Relaxed structures: YBaPI2

In YBaPI2 at 6 GPa, every Y atom was replaced by Sc, La or Lu. Each began in the structure of YBaPI2, and the atoms and the lattice relaxed at 6 GPa within its symmetry.

ScBaPI2 (P-6m2), at 6 GPa, relaxed in r2SCAN+rVV10:
{"group": "P-6m2", "cell": {"a": 4.2, "c": 11.235}, "sites": [["Ba", "1d", "1/3", "2/3", 0.5], ["I", "2i", "2/3", "1/3", 0.3025], ["P", "1e", "2/3", "1/3", 0], ["Sc", "1a", 0, 0, 0]]}

LaBaPI2 (P-6m2), at 6 GPa, relaxed in r2SCAN+rVV10:
{"group": "P-6m2", "cell": {"a": 4.554, "c": 10.888}, "sites": [["Ba", "1d", "1/3", "2/3", 0.5], ["I", "2i", "2/3", "1/3", 0.3106], ["La", "1a", 0, 0, 0], ["P", "1e", "2/3", "1/3", 0]]}

LuBaPI2 (P-6m2), at 6 GPa, relaxed in r2SCAN+rVV10:
{"group": "P-6m2", "cell": {"a": 4.312, "c": 11.19}, "sites": [["Ba", "1d", "1/3", "2/3", 0.5], ["I", "2i", "2/3", "1/3", 0.3062], ["Lu", "1a", 0, 0, 0], ["P", "1e", "2/3", "1/3", 0]]}
